Relaxed structures from a DFT study of the reaction Hf-O + HCl → Hf-Cl + H-O of one molecule with one Hf-O bond in amorphous HfSiO4

They can include metastable forms, forms that only their symmetry keeps from distorting, and reference structures, such as a clean host or a free molecule. Many lattices were held, and may come from another functional. Learned potentials proposed many of the starting structures, and made any amorphous part.

A cell of the film after the reaction (1 Cl, 1 H, 18 Hf, 72 O and 18 Si atoms), relaxed in r2SCAN+rVV10:
110
Lattice="11.2157 -0.1662 -0.1465 -0.1664 11.2739 -0.4924 -0.1392 -0.4889 11.7162" pbc="T T T"
O 2.572 9.438 -0.35
O -0.047 6.513 -0.059
O 6.952 9.074 -0.099
Si 8.037 10.347 -0.132
Si 9.221 3.062 -0.002
O 8.465 6.833 0.018
Si 2.11 2.219 0.17
O 1.01 3.381 0.175
O 7.648 3.393 0.3
O 5.788 5.081 0.329
Hf 6.091 7.237 0.353
O 9.542 10.212 0.412
Hf 0.135 4.881 1.03
O 7.53 0.328 1.082
O 0.932 8.502 1.132
O 4.606 8.112 1.179
O 9.909 2.965 1.494
Si 8.695 6.81 1.623
Hf 2.938 9.127 1.588
Hf 5.759 0.725 1.814
O 2.395 1.985 1.779
Hf 10.729 9.491 1.764
O 3.747 11.064 1.799
O 5.686 2.618 1.958
O 1.577 5.72 2.072
O 7.155 6.458 2.089
O 9.719 5.624 2.167
O 9.336 8.127 2.266
O 1.39 10.755 2.338
Hf 6.309 4.418 2.355
Si 2.62 0.722 2.688
O 2.616 8.019 3.193
O 4.793 4.817 3.44
Si 1.807 6.653 3.366
Hf 9.881 2.481 3.526
O 10.426 10.007 3.671
O 6.039 0.341 3.767
O 7.722 4.045 3.774
Si 10.281 5.7 3.782
O 0.098 1.45 3.871
O 10.833 4.221 3.919
O 0.267 7.023 3.881
O 8.461 1.25 4.074
O 2.73 1.293 4.226
O 2.518 5.761 4.506
H 3.541 1.128 4.75
Si 7.069 0.937 4.849
Si 4.053 5.362 4.762
O 9.3 6.456 4.768
Hf 10.097 8.364 4.953
Hf 0.997 0.039 5.056
O 4.925 6.662 5.174
O 8.263 8.998 5.151
O 0.906 9.351 5.29
O 6.558 2.385 5.445
Si 7.492 3.708 5.375
O 5.644 9.111 5.758
O 9.034 3.354 5.887
O 3.995 4.267 5.944
Si 7.139 9.708 6.03
O 7.252 0.004 6.165
Si 4.912 7.797 6.295
Cl 3.439 -0.284 6.354
O 6.901 4.83 6.355
O 0.694 1.024 6.665
O 0.732 6.797 6.746
O 3.422 7.918 6.926
O 10.395 8.615 6.948
Hf 1.476 8.662 7.046
O 0.052 4.206 7.252
Si 9.716 3.613 7.37
Si 3.613 4.21 7.512
O 5.766 7.291 7.626
O 7.475 9.401 7.616
Si 0.793 5.564 7.762
O 3.111 2.769 7.887
O 2.438 5.33 7.93
Hf 1.979 1.148 8.158
O 9.515 2.26 8.226
O 8.986 4.866 8.15
Hf 6.849 5.545 8.194
O 1.583 10.394 8.175
O 4.788 4.965 8.371
Hf 9.422 9.114 8.592
O 10.133 -0.31 8.921
O 8.044 7.134 9.002
O 1.981 8.11 9.039
Hf 3.732 6.867 9.059
O 0.213 5.896 9.237
O 3.771 0.599 9.34
Si 10.259 1.249 9.277
Hf 6.451 8.558 9.323
O 4.495 8.961 9.335
O 0.604 1.837 9.394
Hf 2.801 10.13 9.79
O 7.185 4.477 9.867
O 10.399 7.92 9.919
Hf 9.522 5.85 10.03
O 7.923 9.901 9.954
O 5.617 6.75 10.08
O 5.66 2.389 10.258
Si 4.426 1.401 10.595
O 2.796 6.291 10.643
O 9.454 1.374 10.721
Hf 1.094 7.366 10.799
Si 6.429 3.608 10.975
O 9.665 3.944 11.068
O 3.315 2.389 11.241
O 1.801 0.238 11.29
O 4.742 0.139 11.591

A cell of the film with the gas or its products, at a minimum along the reaction's path (1 Cl, 1 H, 18 Hf, 72 O and 18 Si atoms), relaxed in r2SCAN+rVV10:
110
Lattice="11.5174 -0.1137 0.3405 -0.1137 11.4599 0.1998 0.3405 0.1998 11.2879" pbc="T T T"
O 4.529 0.053 1.039
O 0.665 8.452 0.982
O 8.21 11.265 1.226
Hf 1.209 1.475 1.282
O 0.918 3.441 1.343
O 9.571 9.007 1.34
O 8.51 2.235 1.351
O 11.114 0.316 1.536
Si 8.448 3.908 1.517
Si 10.681 7.816 1.456
O 9.966 4.249 1.935
O 7.453 6.979 1.936
O 3.314 9.326 2.096
O 2.491 6.307 2.158
Hf 7.65 9.192 2.16
Si 4.414 10.426 2.449
Hf 1.856 8.172 2.494
O 5.839 9.74 2.597
Hf 9.574 0.577 2.68
Si 11.265 3.677 2.729
O 7.458 4.164 2.785
O 2.13 1.014 2.908
O 10.556 7.038 2.874
O 4.968 6.287 3.233
Si 3.405 5.938 3.425
O 10.954 2.231 3.466
Hf 6.884 6.218 3.711
O 8.155 10.701 3.704
O 0.932 9.336 3.799
O 11.475 4.799 3.876
O 4.107 11.159 3.878
O 7.755 8.161 4.016
Si 2.986 0.633 4.206
O 8.675 1.68 4.213
O 2.999 4.595 4.192
Si 10.415 6.026 4.152
O 8.87 5.539 4.372
O 2.871 7.245 4.4
O 10.815 11.292 4.671
Hf 7.87 3.565 4.808
O 6.252 4.709 4.915
Si 0.464 10.362 4.905
Hf 7.305 0.236 5.037
O 3.621 1.889 4.968
O 6.534 2.102 5.364
O 10.964 6.766 5.449
O 1.789 11.281 5.423
Hf 10.56 1.563 5.594
Si 7.58 8.352 5.617
Hf 2.528 3.608 5.836
O 3.941 9.116 5.846
O 0.876 2.32 5.871
O 9.752 3.46 5.863
O 6.724 7.011 5.895
Si 3.186 7.68 5.93
O 6.55 9.618 5.919
O 8.714 0.208 6.327
O 8.873 8.699 6.444
O 5.239 11.498 6.386
O 11.42 9.433 6.548
O 4.459 3.938 6.614
Si 5.083 9.919 6.64
Hf 4.983 1.994 6.751
Hf 5.828 5.397 6.837
O 4.075 6.629 6.808
O 1.807 7.725 6.77
O 7.739 4.385 6.872
O 1.8 4.946 7.008
O 11.034 0.365 7.184
Si 9.292 4.184 7.288
Hf 11.297 7.404 7.257
O 3.061 1.924 7.425
Hf 1.363 0.974 7.547
Hf 9.66 10.211 7.6
O 9.954 5.564 7.83
O 6.258 2.368 8.22
O 4.909 9.658 8.214
O 9.624 2.969 8.308
Hf 2.428 6.255 8.397
O 2.347 10.503 8.389
O 10.273 8.432 8.642
O 0.539 2.185 8.818
O 5.956 5.484 8.806
O 0.476 6.59 8.755
H 1.509 10.17 8.844
Si 3.551 9.517 9.131
O 3.065 8.021 9.186
O 8.598 10.358 9.234
Si 10.614 2.648 9.577
O 3.453 5.13 9.632
O 4.872 1 9.796
Si 5.968 2.188 9.788
Hf 10.255 5.887 9.94
O 8.539 7.072 9.88
Si 5.002 5.05 10.064
Cl 11.485 10.496 10.24
O 9.838 1.513 10.421
O 10.751 4.04 10.372
Hf 9.312 8.997 10.418
O 5.393 3.521 10.493
O 3.792 10.156 10.583
O 7.226 1.675 10.656
Si 4.042 0.217 10.929
O 2.625 0.948 11.112
O 5.425 6.061 11.26
Si 8.581 1.33 11.394
Hf 7.241 6.776 11.369
O 10.621 7.162 11.431
O 7.535 8.865 11.449
O 8.375 4.993 11.514

A cell of the film after the reaction (1 Cl, 1 H, 18 Hf, 72 O and 18 Si atoms), relaxed in r2SCAN+rVV10:
110
Lattice="11.5174 -0.1137 0.3405 -0.1137 11.4599 0.1998 0.3405 0.1998 11.2879" pbc="T T T"
O 4.493 0.03 0.984
O 0.667 8.434 0.989
O 8.215 11.261 1.238
Hf 1.194 1.504 1.29
O 0.88 3.463 1.329
O 9.583 9.027 1.329
O 8.469 2.227 1.392
Si 10.678 7.82 1.462
O 11.116 0.311 1.554
Si 8.401 3.9 1.553
O 9.922 4.249 1.95
O 7.432 6.982 1.966
O 3.306 9.323 2.101
O 2.493 6.285 2.174
Hf 7.655 9.182 2.188
Si 4.411 10.431 2.416
Hf 1.861 8.152 2.499
O 5.839 9.744 2.551
Hf 9.567 0.57 2.695
Si 11.235 3.687 2.725
O 7.434 4.155 2.838
O 2.167 1.067 2.896
O 10.508 7.032 2.866
O 4.966 6.273 3.258
Si 3.404 5.913 3.443
O 10.95 2.234 3.462
Hf 6.881 6.208 3.748
O 8.146 10.694 3.719
O 0.876 9.288 3.786
O 4.135 11.18 3.844
O 11.458 4.804 3.872
O 7.762 8.153 4.05
Si 3.005 0.633 4.194
O 8.669 1.672 4.236
O 3.001 4.568 4.209
Si 10.401 6.029 4.156
O 8.864 5.535 4.408
O 2.869 7.23 4.411
O 10.81 11.286 4.668
Hf 7.843 3.542 4.849
O 6.23 4.698 4.945
Si 0.462 10.353 4.878
O 3.633 1.86 5.01
Hf 7.312 0.224 5.077
O 6.524 2.08 5.423
O 10.987 6.781 5.433
O 1.805 11.237 5.351
Hf 10.588 1.574 5.588
Si 7.621 8.33 5.659
O 0.878 2.319 5.878
O 9.739 3.442 5.898
Hf 2.524 3.583 5.86
O 6.745 6.997 5.937
Si 3.211 7.67 5.931
O 4.007 9.084 5.857
O 6.601 9.603 5.966
O 8.729 0.177 6.354
O 5.257 11.46 6.447
O 8.93 8.673 6.471
O 11.462 9.457 6.572
O 4.447 3.904 6.662
Si 5.134 9.876 6.695
Hf 4.948 1.949 6.814
O 4.071 6.603 6.815
O 1.832 7.793 6.776
O 7.732 4.396 6.89
Hf 5.821 5.372 6.866
O 1.794 4.975 6.976
O 11.037 0.394 7.186
Hf 11.299 7.417 7.244
Si 9.281 4.197 7.304
O 3.02 1.886 7.475
H 2.015 9.805 7.494
Hf 9.698 10.22 7.641
Hf 1.303 0.956 7.692
O 9.957 5.587 7.803
O 2.508 10.429 8.07
O 6.271 2.399 8.233
O 4.987 9.55 8.263
O 9.575 3.017 8.369
Hf 2.442 6.238 8.392
O 0.492 6.598 8.726
O 10.275 8.398 8.676
O 0.513 2.294 8.842
O 5.942 5.48 8.836
Si 3.542 9.493 9.079
O 3.062 8 9.187
O 8.63 10.374 9.269
Si 10.581 2.714 9.624
O 3.437 5.109 9.645
O 4.873 1.013 9.76
Si 5.976 2.202 9.796
Hf 10.264 5.947 9.901
O 8.516 7.074 9.903
Cl 11.609 10.585 10.034
Si 4.986 5.044 10.091
O 10.707 4.112 10.411
Hf 9.303 8.991 10.449
O 9.842 1.557 10.472
O 5.386 3.517 10.522
O 3.635 10.241 10.486
O 7.219 1.661 10.668
Si 3.995 0.265 10.882
O 2.616 1.057 11.083
O 5.394 6.067 11.283
Si 8.571 1.333 11.42
Hf 7.22 6.762 11.397
O 10.618 7.189 11.421
O 7.542 8.859 11.469
O 8.283 4.972 11.564

A cell of the film with the gas or its products, at a minimum along the reaction's path (1 Cl, 1 H, 18 Hf, 72 O and 18 Si atoms), relaxed in r2SCAN+rVV10:
110
Lattice="11.5174 -0.1137 0.3405 -0.1137 11.4599 0.1998 0.3405 0.1998 11.2879" pbc="T T T"
O 4.467 0.009 1.016
O 0.664 8.384 0.956
O 9.605 9.01 1.249
Hf 1.248 1.554 1.272
O 8.511 2.236 1.3
O 0.86 3.517 1.337
O 8.214 11.251 1.259
H 3.042 4.221 1.415
O 11.119 0.429 1.473
Si 8.429 3.898 1.489
Si 10.674 7.772 1.455
Cl 3.797 3.18 1.606
O 9.927 4.282 1.933
O 7.447 6.998 1.932
O 3.38 9.207 2.068
O 2.499 6.242 2.175
Hf 7.666 9.221 2.18
Si 4.395 10.39 2.424
Hf 1.865 8.141 2.478
O 5.864 9.786 2.601
Hf 9.62 0.592 2.692
Si 11.219 3.714 2.739
O 7.426 4.163 2.741
O 1.999 0.919 2.93
O 10.506 7.096 2.92
O 4.95 6.328 3.275
O 10.916 2.274 3.478
Si 3.397 5.944 3.483
Hf 6.874 6.233 3.713
O 0.946 9.371 3.735
O 8.2 10.68 3.708
O 4.028 11.115 3.838
O 11.446 4.847 3.872
O 7.788 8.177 4.053
Si 2.934 0.608 4.187
O 8.654 1.668 4.196
Si 10.374 6.05 4.181
O 2.998 4.636 4.296
O 8.834 5.537 4.361
O 2.811 7.265 4.389
O 10.802 11.322 4.638
Hf 7.848 3.553 4.78
O 3.583 1.872 4.92
O 6.246 4.709 4.894
Si 0.433 10.363 4.859
Hf 7.29 0.217 5.005
O 6.496 2.084 5.278
O 1.753 11.261 5.447
O 10.887 6.75 5.514
Hf 10.565 1.582 5.62
Si 7.576 8.332 5.664
O 0.853 2.337 5.798
O 9.724 3.475 5.837
O 3.922 9.096 5.819
Hf 2.499 3.591 5.903
O 6.691 6.998 5.862
Si 3.138 7.682 5.928
O 6.547 9.597 5.965
O 8.675 0.198 6.327
O 5.211 11.473 6.298
O 11.321 9.408 6.447
O 4.488 3.921 6.639
O 8.821 8.592 6.612
Si 5.043 9.908 6.642
Hf 4.976 1.963 6.685
O 1.736 7.703 6.738
Hf 5.806 5.403 6.815
O 4.019 6.617 6.794
O 7.698 4.31 6.885
O 1.773 4.919 7.081
O 11.053 0.319 7.187
Si 9.262 4.125 7.298
Hf 11.249 7.445 7.302
O 3.05 1.981 7.37
Hf 1.468 0.827 7.478
Hf 9.633 10.241 7.6
O 9.874 5.506 7.903
O 6.319 2.139 8.129
O 9.701 2.861 8.234
O 4.791 9.691 8.203
Hf 2.395 6.283 8.418
O 2.273 10.657 8.372
O 0.556 1.944 8.832
O 5.999 5.653 8.768
O 0.406 6.565 8.77
O 10.486 8.67 8.763
O 2.921 8.092 9.117
Si 3.345 9.625 9.062
O 8.762 10.452 9.348
Si 10.662 2.498 9.532
O 3.503 5.181 9.618
Si 6.005 2.113 9.703
O 4.82 1.03 9.808
O 8.584 7.093 9.853
Si 5.069 5.084 9.986
Hf 10.243 5.756 9.989
O 5.546 3.554 10.244
O 10.795 3.904 10.323
O 9.826 1.41 10.386
Hf 9.298 8.943 10.451
O 7.213 1.603 10.647
O 3.694 10.16 10.55
Si 3.979 0.207 10.9
O 2.57 0.945 11.094
O 5.474 6.003 11.268
Si 8.58 1.287 11.381
Hf 7.259 6.776 11.355
O 7.519 8.861 11.439
O 8.419 4.994 11.461
O 10.592 7.076 11.47

A cell of the film with the gas or its products, at a minimum along the reaction's path (1 Cl, 1 H, 18 Hf, 72 O and 18 Si atoms), relaxed in r2SCAN+rVV10:
110
Lattice="11.5174 -0.1137 0.3405 -0.1137 11.4599 0.1998 0.3405 0.1998 11.2879" pbc="T T T"
H 4.68 3.112 0.787
O 0.66 8.408 0.96
O 4.423 11.41 1.198
Hf 1.252 1.544 1.288
O 8.546 2.239 1.318
O 9.602 9.017 1.253
O 8.198 11.261 1.262
O 0.938 3.502 1.387
O 11.124 0.418 1.472
Si 8.474 3.902 1.501
Si 10.677 7.782 1.455
O 9.985 4.28 1.906
O 7.466 6.99 1.948
Cl 4.301 3.029 2.038
O 3.383 9.211 2.084
O 2.478 6.272 2.159
Hf 7.674 9.211 2.2
Si 4.416 10.374 2.44
Hf 1.864 8.145 2.483
O 5.873 9.752 2.649
Hf 9.623 0.593 2.694
Si 11.262 3.714 2.747
O 7.475 4.168 2.754
O 2.016 0.929 2.942
O 10.506 7.091 2.913
O 4.955 6.289 3.245
Si 3.392 5.916 3.432
O 10.918 2.274 3.475
Hf 6.87 6.225 3.722
O 8.21 10.676 3.713
O 0.944 9.362 3.756
O 4.047 11.118 3.845
O 11.451 4.848 3.886
O 7.785 8.168 4.071
Si 2.948 0.601 4.197
O 8.655 1.661 4.204
Si 10.378 6.052 4.182
O 2.972 4.618 4.262
O 8.84 5.54 4.373
O 2.843 7.243 4.382
O 10.808 11.321 4.645
Hf 7.861 3.548 4.786
O 3.59 1.862 4.944
O 6.25 4.696 4.897
Si 0.437 10.361 4.872
Hf 7.287 0.213 5.012
O 6.513 2.081 5.324
O 10.89 6.763 5.51
O 1.761 11.257 5.453
Hf 10.566 1.576 5.623
Si 7.569 8.324 5.68
O 0.856 2.325 5.799
O 9.738 3.473 5.836
O 3.925 9.089 5.827
Hf 2.492 3.596 5.882
O 6.685 6.988 5.881
Si 3.151 7.664 5.919
O 6.541 9.592 5.979
O 8.667 0.187 6.336
O 5.216 11.475 6.337
O 11.322 9.414 6.464
O 4.469 3.922 6.6
O 8.817 8.589 6.624
Hf 4.966 1.97 6.708
O 1.741 7.692 6.724
Si 5.038 9.904 6.66
Hf 5.807 5.375 6.818
O 4.03 6.611 6.81
O 7.716 4.319 6.874
O 1.764 4.918 7.067
O 11.045 0.321 7.196
Si 9.275 4.13 7.294
Hf 11.252 7.449 7.299
O 3.048 1.989 7.392
Hf 1.464 0.833 7.478
Hf 9.63 10.237 7.611
O 9.88 5.511 7.902
O 6.265 2.297 8.184
O 9.706 2.864 8.232
O 4.776 9.682 8.22
Hf 2.383 6.282 8.407
O 2.259 10.656 8.366
O 0.555 1.938 8.844
O 5.993 5.491 8.788
O 0.403 6.568 8.766
O 10.473 8.66 8.77
O 2.898 8.088 9.116
Si 3.32 9.62 9.064
O 8.757 10.451 9.359
Si 10.662 2.501 9.534
O 3.472 5.181 9.621
Si 5.977 2.129 9.746
O 4.886 0.95 9.791
O 8.567 7.083 9.862
Si 5.021 5.062 10.02
Hf 10.243 5.762 9.988
O 10.797 3.909 10.32
O 9.817 1.416 10.385
O 5.385 3.499 10.417
Hf 9.289 8.937 10.46
O 3.64 10.153 10.56
O 7.222 1.686 10.672
Si 4.014 0.183 10.91
O 2.665 1.021 11.13
O 5.472 6.002 11.264
Si 8.583 1.305 11.395
Hf 7.263 6.766 11.378
O 8.431 4.989 11.474
O 10.588 7.096 11.461
O 7.513 8.85 11.456

A cell of the film with the gas or its products, at a minimum along the reaction's path (1 Cl, 1 H, 18 Hf, 72 O and 18 Si atoms), relaxed in r2SCAN+rVV10:
110
Lattice="11.5174 -0.1137 0.3405 -0.1137 11.4599 0.1998 0.3405 0.1998 11.2879" pbc="T T T"
O 2.316 0.099 0.347
O 8.232 2.462 0.992
O 0.741 8.372 1.081
Hf 1.58 1.654 1.248
O 9.681 9.069 1.245
O 4.75 11.184 1.177
Cl 3.661 2.963 1.262
O 8.319 11.378 1.328
O 11.195 1.058 1.386
Si 8.358 4.007 1.392
Si 10.726 7.794 1.466
O 0.902 3.737 1.604
H 1.558 4.476 1.673
O 9.883 4.189 1.918
O 7.337 7.124 1.946
O 2.405 6.2 2.174
O 3.837 9.001 2.246
Hf 7.787 9.281 2.249
Hf 2.081 8.198 2.502
Si 4.614 10.382 2.566
Hf 9.823 0.607 2.715
O 7.38 4.31 2.658
Si 11.075 3.744 2.899
O 10.379 7.137 2.915
O 1.798 1.175 3.09
O 6.14 10.239 3.151
O 4.883 6.226 3.273
Si 3.333 5.832 3.456
O 8.342 1.627 3.673
O 10.766 2.365 3.684
Hf 6.822 6.218 3.695
O 1.106 9.455 3.709
O 8.619 10.514 3.701
O 3.799 11.174 3.693
O 11.345 4.931 3.937
O 7.775 8.143 4.084
Si 2.86 0.699 4.191
Si 10.283 6.14 4.214
O 2.91 4.54 4.276
O 8.773 5.551 4.384
O 2.763 7.177 4.369
O 11.05 -0.033 4.454
Hf 7.797 3.479 4.641
Hf 7.302 0.12 4.691
Si 0.51 10.406 4.845
O 3.616 1.904 4.906
O 6.236 4.647 4.864
O 6.589 1.987 5.28
O 10.829 6.814 5.545
O 1.796 11.29 5.503
Si 7.622 8.248 5.706
O 4.03 8.974 5.687
Hf 10.613 1.603 5.775
O 9.599 3.414 5.775
O 0.881 2.325 5.938
O 6.695 6.936 5.877
Si 3.157 7.619 5.89
Hf 2.555 3.549 5.965
O 6.658 9.55 6.032
O 5.21 11.391 6.007
O 8.75 0.219 6.061
O 11.321 9.449 6.373
Si 5.095 9.867 6.511
Hf 5.02 1.839 6.604
O 8.888 8.481 6.647
O 4.535 3.82 6.664
O 1.761 7.731 6.71
Hf 5.827 5.329 6.821
O 3.996 6.532 6.761
O 7.603 4.148 6.934
O 1.793 4.875 7.119
O 11.059 0.276 7.292
Si 9.183 4.034 7.283
Hf 11.262 7.57 7.289
O 3.1 1.865 7.365
Hf 9.55 10.277 7.519
Hf 1.484 0.788 7.58
O 9.723 5.409 7.95
O 9.856 2.742 8.072
O 4.773 9.755 8.066
O 6.163 1.812 8.181
Hf 2.396 6.268 8.407
O 2.271 10.632 8.506
O 6.008 5.726 8.743
O 0.364 6.595 8.69
O 10.55 8.836 8.76
O 0.596 1.919 8.957
Si 3.422 9.597 9.035
O 2.994 8.065 9.07
O 8.634 10.454 9.232
Si 10.659 2.468 9.521
O 3.549 5.171 9.587
Si 5.893 2.007 9.755
O 8.604 7.271 9.853
Si 5.123 5.082 9.966
Hf 10.193 5.804 9.961
O 4.544 1.168 10.053
O 5.704 3.566 10.124
O 10.702 3.919 10.246
O 9.722 1.409 10.3
Hf 9.328 9.08 10.422
O 3.968 10.022 10.498
O 7.092 1.333 10.604
O 5.531 6.013 11.243
Hf 7.239 6.948 11.338
Si 4.009 11.444 11.254
Si 8.5 1.327 11.351
O 8.479 5.248 11.44
O 10.688 7.113 11.454
O 7.568 9.039 11.509

A cell of the film after the reaction (1 Cl, 1 H, 18 Hf, 72 O and 18 Si atoms), relaxed in r2SCAN+rVV10:
110
Lattice="11.5174 -0.1137 0.3405 -0.1137 11.4599 0.1998 0.3405 0.1998 11.2879" pbc="T T T"
O 2.3 0.129 0.313
O 8.228 2.429 0.983
O 0.728 8.39 1.089
O 9.652 8.908 1.137
Hf 1.575 1.673 1.238
Cl 3.644 2.994 1.236
O 4.726 11.218 1.18
O 8.352 11.324 1.279
O 11.187 1.073 1.386
Si 8.333 3.979 1.392
Si 10.748 7.694 1.48
O 0.882 3.746 1.611
H 1.529 4.494 1.67
O 7.349 7.118 1.938
O 9.843 4.146 1.954
O 2.393 6.211 2.183
O 3.833 9.015 2.238
Hf 7.794 9.27 2.23
Hf 2.075 8.213 2.498
Si 4.612 10.394 2.557
Hf 9.836 0.617 2.727
O 7.351 4.297 2.655
Si 11.061 3.749 2.912
O 10.402 7.207 3.006
O 1.81 1.173 3.075
O 6.147 10.249 3.124
O 4.873 6.235 3.278
Si 3.321 5.847 3.466
O 8.328 1.633 3.64
O 10.773 2.367 3.707
Hf 6.811 6.217 3.69
O 1.12 9.479 3.707
O 8.629 10.508 3.671
O 3.814 11.18 3.705
O 11.335 4.943 3.937
O 7.751 8.147 4.071
Si 2.867 0.71 4.187
O 2.903 4.557 4.295
Si 10.281 6.15 4.253
O 8.764 5.562 4.378
O 2.757 7.195 4.376
O 11.049 -0.021 4.454
Hf 7.794 3.485 4.637
Hf 7.287 0.129 4.657
Si 0.512 10.421 4.84
O 3.617 1.918 4.902
O 6.235 4.654 4.87
O 6.581 1.99 5.257
O 1.796 11.306 5.503
O 10.818 6.761 5.622
Si 7.615 8.251 5.694
O 4.03 8.982 5.702
Hf 10.617 1.634 5.789
O 9.593 3.437 5.778
O 0.89 2.337 5.942
O 6.689 6.942 5.878
Si 3.151 7.629 5.899
O 8.744 0.248 6.016
Hf 2.559 3.56 5.981
O 6.663 9.56 6.021
O 5.213 11.397 6.004
O 11.319 9.453 6.358
Si 5.103 9.874 6.515
Hf 5.025 1.844 6.6
O 8.891 8.481 6.624
O 4.54 3.825 6.678
O 1.756 7.742 6.724
Hf 5.831 5.334 6.829
O 3.988 6.534 6.766
O 7.594 4.137 6.94
O 1.79 4.87 7.151
O 11.055 0.276 7.278
Si 9.176 4.032 7.301
Hf 11.252 7.602 7.323
O 3.106 1.858 7.361
Hf 9.522 10.301 7.462
Hf 1.494 0.769 7.557
O 9.869 2.716 8.05
O 9.701 5.382 8.011
O 4.798 9.759 8.073
O 6.177 1.81 8.17
Hf 2.397 6.279 8.416
O 2.288 10.62 8.486
O 0.357 6.634 8.703
O 6.04 5.751 8.75
O 10.524 8.926 8.774
O 0.602 1.878 8.945
Si 3.442 9.601 9.035
O 3.018 8.068 9.077
O 8.496 10.482 9.115
Si 10.668 2.43 9.504
O 3.575 5.182 9.576
Si 5.905 2.008 9.743
O 4.547 1.185 10.04
Si 5.146 5.09 9.963
Hf 10.243 5.766 10.033
O 8.722 7.303 9.951
O 5.728 3.572 10.107
O 9.72 1.367 10.272
O 10.725 3.863 10.253
Hf 9.237 9.203 10.37
O 3.972 10.041 10.498
O 7.093 1.317 10.596
O 5.551 6.011 11.248
Si 4 11.468 11.244
Si 8.506 1.302 11.335
Hf 7.256 6.95 11.339
O 8.461 5.214 11.436
O 7.502 9.056 11.493
O 10.869 6.765 11.651

A cell of the film after the reaction (1 Cl, 1 H, 18 Hf, 72 O and 18 Si atoms), relaxed in r2SCAN+rVV10:
110
Lattice="11.5174 -0.1137 0.3405 -0.1137 11.4599 0.1998 0.3405 0.1998 11.2879" pbc="T T T"
O 0.674 8.432 1.01
O 4.501 0.058 1.052
Hf 1.19 1.483 1.316
O 8.197 11.25 1.278
O 8.52 2.219 1.404
O 0.925 3.457 1.36
O 9.577 8.985 1.362
Si 10.695 7.803 1.496
O 11.095 0.311 1.561
Si 8.45 3.889 1.567
O 9.971 4.261 1.947
O 7.456 6.975 1.963
O 3.318 9.324 2.124
O 2.506 6.3 2.201
Hf 7.65 9.21 2.197
Hf 1.873 8.166 2.528
Si 4.407 10.439 2.463
O 5.835 9.746 2.576
Hf 9.581 0.565 2.745
Si 11.273 3.689 2.743
O 7.462 4.145 2.831
O 2.136 1.028 2.933
O 10.555 7.029 2.909
O 4.989 6.29 3.263
O 10.951 2.236 3.462
Si 3.426 5.939 3.469
Hf 6.897 6.222 3.757
O 0.939 9.341 3.821
O 8.138 10.699 3.758
O 11.478 4.799 3.901
O 4.113 11.168 3.897
O 7.738 8.175 4.041
Si 3.002 0.656 4.23
Si 10.414 6.016 4.189
O 8.692 1.665 4.292
O 3.033 4.607 4.251
O 8.87 5.535 4.396
O 2.902 7.264 4.426
O 10.811 11.297 4.69
Hf 7.867 3.556 4.863
Si 0.473 10.375 4.92
O 3.647 1.897 5.004
O 6.27 4.727 4.971
Hf 7.315 0.235 5.128
O 6.536 2.103 5.426
O 1.79 11.301 5.441
O 10.943 6.754 5.496
Hf 10.642 1.619 5.606
Si 7.582 8.386 5.646
O 0.898 2.393 5.785
O 9.763 3.483 5.882
Hf 2.529 3.637 5.911
O 6.776 7.02 5.949
O 3.92 9.146 5.897
Si 3.192 7.698 5.964
O 6.52 9.619 5.955
O 8.887 8.788 6.427
O 8.679 0.164 6.465
O 5.245 11.507 6.459
O 11.421 9.429 6.559
O 4.499 3.963 6.674
Si 5.064 9.926 6.714
Hf 4.966 2.004 6.804
O 4.092 6.658 6.848
O 1.79 7.719 6.765
O 7.752 4.363 6.935
Hf 5.849 5.419 6.895
O 1.796 5 7.054
O 11.104 0.372 7.153
Si 9.309 4.15 7.33
Hf 11.302 7.378 7.3
O 3.022 2.043 7.432
Hf 1.478 0.837 7.584
Hf 9.756 10.224 7.61
O 9.971 5.521 7.898
O 6.273 2.34 8.271
O 9.689 2.909 8.303
O 4.93 9.63 8.285
O 2.499 10.73 8.324
Hf 2.439 6.317 8.443
O 10.186 8.404 8.619
O 0.463 6.597 8.812
O 0.558 2.04 8.863
O 5.981 5.503 8.874
O 2.965 8.124 9.14
Si 3.441 9.641 9.096
O 8.405 10.248 9.231
H 7.455 10.425 9.28
Si 10.658 2.555 9.588
O 3.462 5.181 9.67
O 4.855 0.996 9.823
Si 5.955 2.178 9.834
O 8.568 6.996 9.932
Hf 10.286 5.797 9.985
Si 5.003 5.054 10.108
Cl 11.272 10.473 10.098
O 9.788 1.486 10.435
O 10.798 3.956 10.386
O 5.377 3.517 10.521
Hf 9.358 8.857 10.493
O 3.73 10.165 10.603
O 7.198 1.643 10.725
Si 4 0.216 10.946
O 2.603 0.98 11.143
O 5.426 6.031 11.334
Hf 7.243 6.728 11.415
O 10.608 7.177 11.445
O 7.568 8.842 11.448
Si 8.569 1.321 11.453
O 8.378 4.95 11.548
